Relaxed surfaces of Nb6Mg3O11 (P-3m1)

Miller indices refer to the conventional cell with roughly a = 6.0 Å, c = 7.5 Å. A slab's termination, or an adsorbate's site, needn't be the most stable one. Unless it was free, the lattice is the bulk crystal's, which may come from another functional.

A (0001) slab (12 Mg, 24 Nb and 44 O atoms), relaxed in r2SCAN:
80
Lattice="6.0491 0 0 0 10.4773 0 0 0 29.713" pbc="T T F"
Mg 0 10.451 7.451
Mg 0 3.462 8.338
Mg 3.025 8.758 8.354
O 0 1.573 8.619
O 1.38 9.68 8.636
O 4.669 9.68 8.636
O 1.567 4.386 8.761
O 4.482 4.386 8.761
O 3.025 6.94 8.776
O 3.025 1.714 8.958
O 0 7.01 8.95
Nb 3.025 3.628 9.925
Nb 1.626 6.037 9.927
Nb 4.423 6.037 9.927
Nb 1.421 0.824 10.013
Nb 4.628 0.824 10.013
Nb 0 8.817 10.018
O 1.496 2.61 11.131
O 4.553 2.61 11.131
O 0 5.231 11.139
O 1.52 7.877 11.134
O 4.529 7.877 11.134
O 3.025 10.45 11.117
Nb 0 1.621 12.276
Nb 1.626 4.436 12.251
Nb 4.423 4.436 12.251
Nb 3.025 6.848 12.256
Nb 1.399 9.664 12.28
Nb 4.65 9.664 12.28
O 0 3.495 13.443
O 3.025 8.729 13.455
O 1.416 0.816 13.576
O 4.633 0.816 13.576
O 3.025 3.601 13.553
O 1.609 6.057 13.552
O 4.44 6.057 13.552
O 0 8.846 13.576
Mg 3.025 1.752 14.295
Mg 0 6.978 14.281
Mg 3.025 5.233 14.84
Mg 0 0.005 14.873
Mg 0 3.486 15.418
Mg 3.025 8.738 15.432
O 1.608 4.423 16.137
O 4.441 4.423 16.137
O 3.025 6.87 16.137
O 0 1.638 16.16
O 1.415 9.659 16.161
O 4.634 9.659 16.161
O 3.025 1.744 16.27
O 0 6.987 16.258
Nb 3.025 3.618 17.437
Nb 1.626 6.052 17.433
Nb 4.423 6.052 17.433
Nb 1.399 0.802 17.462
Nb 4.65 0.802 17.462
Nb 0 8.868 17.457
O 3.025 0.007 18.574
O 1.528 2.628 18.582
O 4.521 2.628 18.582
O 0 5.266 18.595
O 1.505 7.839 18.579
O 4.544 7.839 18.579
Nb 1.603 4.415 19.7
Nb 4.446 4.415 19.7
Nb 3.025 6.899 19.695
Nb 0 1.611 19.788
Nb 1.399 9.679 19.786
Nb 4.65 9.679 19.786
O 0 3.524 20.755
O 3.025 8.706 20.763
O 0 8.776 20.937
O 1.458 0.853 20.952
O 4.592 0.853 20.952
O 3.025 3.666 21.094
O 1.645 6.036 21.077
O 4.404 6.036 21.077
Mg 3.025 1.776 21.375
Mg 0 6.958 21.359
Mg 3.025 5.265 22.262

A (0001) slab (6 Mg, 12 Nb and 22 O atoms), relaxed in r2SCAN with the first 17 atoms held:
40
Lattice="6.0491 0 0 -3.0245 5.2386 0 0 0 29.142" pbc="T T F"
Nb 0 1.617 12.265
Nb -1.624 4.43 12.265
Nb 1.624 4.43 12.265
O 0 3.492 13.455
O 1.414 0.817 13.562
O 4.635 0.817 13.562
O 3.025 3.606 13.562
Mg 3.025 1.746 14.286
Mg 0 0 14.856
Mg 0 3.492 15.427
O 0 1.633 16.151
O -1.61 4.422 16.151
O 1.61 4.422 16.151
O 3.025 1.746 16.258
Nb 1.401 0.809 17.448
Nb 4.648 0.809 17.448
Nb 3.025 3.621 17.448
Mg 0 0 7.415
Mg 0 3.492 8.308
O 0 1.607 8.613
O -1.633 4.435 8.613
O 1.633 4.435 8.613
O 3.025 1.746 8.955
Nb 1.414 0.816 9.992
Nb 4.635 0.816 9.992
Nb 3.025 3.606 9.992
O -1.499 2.627 11.111
O 1.499 2.627 11.111
O 0 5.223 11.111
O 3.025 0.008 18.557
O 1.519 2.615 18.557
O 4.53 2.615 18.557
Nb 0 1.624 19.768
Nb -1.618 4.427 19.768
Nb 1.618 4.427 19.768
O 0 3.492 20.745
O 1.451 0.837 20.932
O 4.599 0.837 20.932
O 3.025 3.564 20.932
Mg 3.025 1.746 21.382

A (01-11) slab (9 Mg, 18 Nb and 33 O atoms), relaxed in r2SCAN with the first 20 atoms held:
60
Lattice="6.0491 0 0 -3.0245 9.121 0 0 0 26.6925" pbc="T T F"
Mg 3.025 7.603 11.678
Nb 3.025 3.003 12.616
O 1.61 1.481 12.705
O 4.439 1.481 12.705
O 1.512 4.513 12.78
O 4.537 4.513 12.78
Mg 0 9.074 12.78
Nb 0 6.024 12.944
O -1.414 7.545 12.855
O 1.414 7.545 12.855
Mg 0 1.423 13.881
O 3.025 3.106 14.834
Nb -1.401 4.618 14.918
Nb 1.401 4.618 14.918
O 3.025 6.018 14.924
Nb -1.401 7.417 14.93
Nb 1.401 7.417 14.93
O 0 8.952 14.86
O 0 3.083 14.988
O 3.025 8.93 15.014
O 1.333 1.644 8.422
O 4.716 1.644 8.422
Mg 0 3.287 8.391
O -1.701 7.768 8.407
O 1.701 7.768 8.407
O 1.622 4.52 8.485
O 4.427 4.52 8.485
Mg 3.025 6.135 8.508
Nb 0 0.005 8.606
Nb 3.025 2.982 8.67
Mg 0 7.544 9.493
O 0 0.102 10.525
O 0 3.057 10.48
O 3.025 6.017 10.512
Nb 1.669 1.655 10.625
Nb 4.38 1.655 10.625
O 3.025 0.043 10.702
Nb 1.66 4.428 10.651
Nb 4.389 4.428 10.651
O 0 5.919 10.69
Mg 3.025 1.512 15.976
Nb 0 5.984 16.889
Mg 0 2.967 16.989
O -1.418 4.467 17.049
O 1.418 4.467 17.049
O -1.5 7.524 17.072
O 1.5 7.524 17.072
O 1.407 1.484 17.194
O 4.642 1.484 17.194
Nb 3.025 9.045 17.253
Mg 3.025 4.388 18.301
O 0 6.292 19.044
O 3.025 2.564 19.137
Nb -1.595 7.619 19.094
Nb 1.595 7.619 19.094
Nb 1.446 1.188 19.223
Nb 4.603 1.188 19.223
O 3.025 6.271 19.44
O 0 8.951 19.72
O 0 2.206 19.982

A (10-10) slab (6 Mg, 12 Nb and 22 O atoms), relaxed in r2SCAN:
40
Lattice="6.0491 0 0 0 7.4665 0 0 0 25.2573" pbc="T T F"
O 1.675 0.003 7.451
Nb 2.907 1.122 8.394
O 6.013 5.169 8.38
O 3.066 4.991 8.48
Mg 6.033 3.31 8.606
O 4.437 2.409 9.14
Nb 1.656 6.292 9.071
O 1.597 2.422 9.19
Nb 4.471 6.192 9.292
Mg 3.007 3.71 10.026
O 0.003 7.446 10.005
Nb 1.622 1.095 10.81
Nb 4.426 1.101 10.781
O 1.599 4.984 10.842
O 4.422 4.998 10.908
O 3.036 2.412 11.612
Nb 2.971 6.315 11.642
O 6.047 2.321 11.71
Mg 0.029 4.302 11.825
O 4.51 0.003 12.633
O 1.486 7.463 12.624
Mg 3.053 3.165 13.433
O 3.022 5.145 13.547
Nb 5.995 1.152 13.616
O 0.011 5.055 13.646
O 1.397 2.469 14.349
O 4.623 2.483 14.415
Nb 4.647 6.372 14.448
Nb 1.402 6.366 14.476
Mg 6.031 3.757 15.231
O 3.028 0.021 15.252
Nb 1.446 1.275 15.966
O 4.621 5.044 16.067
O 1.413 5.058 16.117
Nb 4.681 1.175 16.186
Mg 3.009 4.156 16.651
O 0.042 2.476 16.777
O 2.988 2.298 16.877
Nb 5.932 6.345 16.864
O 4.7 7.464 17.807

A (02-21) slab (15 Mg, 30 Nb and 55 O atoms), relaxed in r2SCAN with the first 37 atoms held:
100
Lattice="6.0491 0 0 -3.0245 15.8252 0 0 0 27.1382" pbc="T T F"
Nb 3.025 2.276 11.323
O 3.025 11.622 11.489
O 1.61 3.765 11.649
O 4.439 3.765 11.649
O 0 11.558 11.631
Mg 3.025 5.257 11.991
O 1.61 6.748 12.333
O 4.439 6.748 12.333
O 3.025 14.781 12.351
O 0 14.717 12.494
Nb 3.025 8.237 12.66
Nb 1.624 0.389 12.842
Nb 4.425 0.389 12.842
Mg 3.025 12.92 13.004
O 0 1.734 13.227
O -1.512 9.647 13.227
O 1.512 9.647 13.227
Mg 0 6.374 13.45
Nb 1.624 3.08 13.612
Nb 4.425 3.08 13.612
Nb 0 11.056 13.795
O 3.025 4.576 13.961
O 0 4.513 14.103
O -1.414 12.545 14.121
O 1.414 12.545 14.121
Mg 0 14.037 14.463
O 3.025 7.735 14.823
O -1.414 15.528 14.805
O 1.414 15.528 14.805
O 0 7.672 14.965
Nb 3.025 1.192 15.131
Nb -1.401 9.168 15.314
Nb 1.401 9.168 15.314
Mg 3.025 5.874 15.476
O 1.512 2.601 15.699
O 4.537 2.601 15.699
O 3.025 10.514 15.699
O -1.525 8.687 7.343
O 4.609 5.698 7.371
O 3.213 13.293 7.443
O 0.205 13.219 7.567
Nb -0.506 7.18 7.925
O 3.067 0.145 8.048
Nb 1.802 14.685 7.95
Nb -1.402 14.393 8.056
O 1.408 7.974 8.302
Mg 0.045 11.398 8.251
Nb 1.253 1.268 8.624
Mg 3.493 4.698 8.581
Nb 3.105 9.221 8.681
Nb 4.557 1.403 8.892
O 2.942 2.84 8.89
O -0.121 2.817 8.96
O 1.677 10.776 9.108
O -1.616 10.877 9.132
Mg 3.018 12.278 9.49
O -0.025 6.041 9.741
O 1.656 13.817 9.819
O -1.541 13.772 9.936
O 3.022 5.882 10.051
Nb 3.08 15.295 10.214
Nb 1.64 7.425 10.31
Nb 4.425 7.445 10.411
Mg 0.055 4.172 10.491
O 1.554 0.915 10.672
O 4.553 0.851 10.787
O 0.025 8.788 10.762
Mg 0.089 13.41 11.036
Nb -1.622 10.116 11.088
Nb 1.646 10.09 11.117
Mg 3.026 15.277 15.903
Nb -1.383 11.837 16.064
Nb 1.385 11.836 16.064
Nb 0.086 3.976 16.328
O 0.009 13.358 16.43
O 3.024 13.341 16.565
O 4.643 5.528 16.674
O 1.445 5.59 16.661
Mg -0.002 6.993 16.842
O -1.369 8.455 17.328
O 1.374 8.457 17.341
O 2.919 0.64 17.414
O 5.875 0.567 17.535
Nb 4.562 2.12 17.606
Nb 0.001 10.053 17.635
Mg 3.032 7.72 18.025
Nb 1.328 2.037 18.107
O -1.569 11.346 18.129
O 1.548 11.383 18.143
Mg 0.048 14.54 18.073
Nb 3.033 12.762 18.399
O 3.07 3.267 18.516
Nb 1.503 4.714 18.539
Nb 4.668 4.66 18.547
O 3.112 6.024 18.88
O -1.642 13.989 18.988
O 1.769 14.098 19.051
Mg -2.862 15.481 19.32
O 0.054 5.474 19.551
O 1.069 1.281 19.775
